Relaxed crystal structures

Gd2Fe2SiC (Immm), relaxed in r2SCAN:
{"group": "Immm", "cell": {"a": 3.974, "b": 6.13, "c": 8.687}, "sites": [["Gd", "4i", 0, 0, 0.3114], ["Fe", "4g", 0, 0.2027, 0], ["Si", "2b", 0, 0.5, 0.5], ["C", "2d", 0.5, 0, 0.5]]}

ScCrFeSi2 (I-4m2), relaxed in r2SCAN:
{"group": "I-4m2", "cell": {"a": 3.78, "c": 10.317}, "sites": [["Sc", "2a", 0, 0, 0], ["Cr", "2c", 0, 0.5, 0.25], ["Fe", "2d", 0, 0.5, 0.75], ["Si", "4e", 0, 0, 0.3865]]}

CrFeAl2 (Fm-3m), relaxed in r2SCAN:
{"group": "Fm-3m", "cell": {"a": 5.902}, "sites": [["Cr", "4a", 0, 0, 0], ["Fe", "4b", 0.5, 0.5, 0.5], ["Al", "8c", 0.25, 0.25, 0.25]]}

ScCrFeSi2 (P4/nmm), relaxed in r2SCAN:
{"group": "P4/nmm", "origin": 2, "cell": {"a": 3.784, "c": 10.274}, "sites": [["Sc", "2c", 0.25, 0.25, 0.2618], ["Cr", "2a", 0.75, 0.25, 0], ["Fe", "2b", 0.75, 0.25, 0.5], ["Si", "2c", 0.25, 0.25, 0.8496], ["Si", "2c", 0.25, 0.25, 0.6218]]}

LuCrFeSi2 (P4/nmm), relaxed in r2SCAN:
{"group": "P4/nmm", "origin": 2, "cell": {"a": 3.938, "c": 9.985}, "sites": [["Lu", "2c", 0.25, 0.25, 0.2654], ["Cr", "2a", 0.75, 0.25, 0], ["Fe", "2b", 0.75, 0.25, 0.5], ["Si", "2c", 0.25, 0.25, 0.8525], ["Si", "2c", 0.25, 0.25, 0.6119]]}

NaCrFeP2 (P4/nmm), relaxed in r2SCAN:
{"group": "P4/nmm", "origin": 2, "cell": {"a": 3.902, "c": 9.83}, "sites": [["Na", "2c", 0.25, 0.25, 0.2576], ["Cr", "2a", 0.75, 0.25, 0], ["Fe", "2b", 0.75, 0.25, 0.5], ["P", "2c", 0.25, 0.25, 0.8618], ["P", "2c", 0.25, 0.25, 0.6158]]}

KCrFeP2 (P4/nmm), relaxed in r2SCAN:
{"group": "P4/nmm", "origin": 2, "cell": {"a": 3.945, "c": 13.128}, "sites": [["K", "2c", 0.25, 0.25, 0.2526], ["Cr", "2a", 0.75, 0.25, 0], ["Fe", "2b", 0.75, 0.25, 0.5], ["P", "2c", 0.25, 0.25, 0.9062], ["P", "2c", 0.25, 0.25, 0.5892]]}

ScCrFeSi2 (Cmme), relaxed in r2SCAN:
{"group": "Cmme", "cell": {"a": 10.493, "b": 5.269, "c": 5.398}, "sites": [["Sc", "4g", 0, 0.25, 0.2422], ["Cr", "4a", 0.25, 0, 0], ["Fe", "4b", 0.25, 0, 0.5], ["Si", "8n", 0.3895, 0.25, 0.2602]]}

ScCrFeSi2 (Pbcm), relaxed in r2SCAN:
{"group": "Pbcm", "cell": {"a": 7.533, "b": 7.181, "c": 5.019}, "sites": [["Sc", "4d", 0.2534, 0.402, 0.25], ["Fe", "4d", 0.1144, 0.0047, 0.25], ["Cr", "4c", 0.6251, 0.25, 0], ["Si", "4d", 0.4091, 0.0561, 0.25], ["Si", "4c", 0.9609, 0.25, 0]]}

ScCrFeSi2 (P42/mmc), relaxed in r2SCAN:
{"group": "P4_2/mmc", "cell": {"a": 3.774, "c": 10.361}, "sites": [["Sc", "2c", 0, 0.5, 0], ["Cr", "2e", 0, 0, 0.25], ["Fe", "2f", 0.5, 0.5, 0.25], ["Si", "4i", 0, 0.5, 0.3869]]}
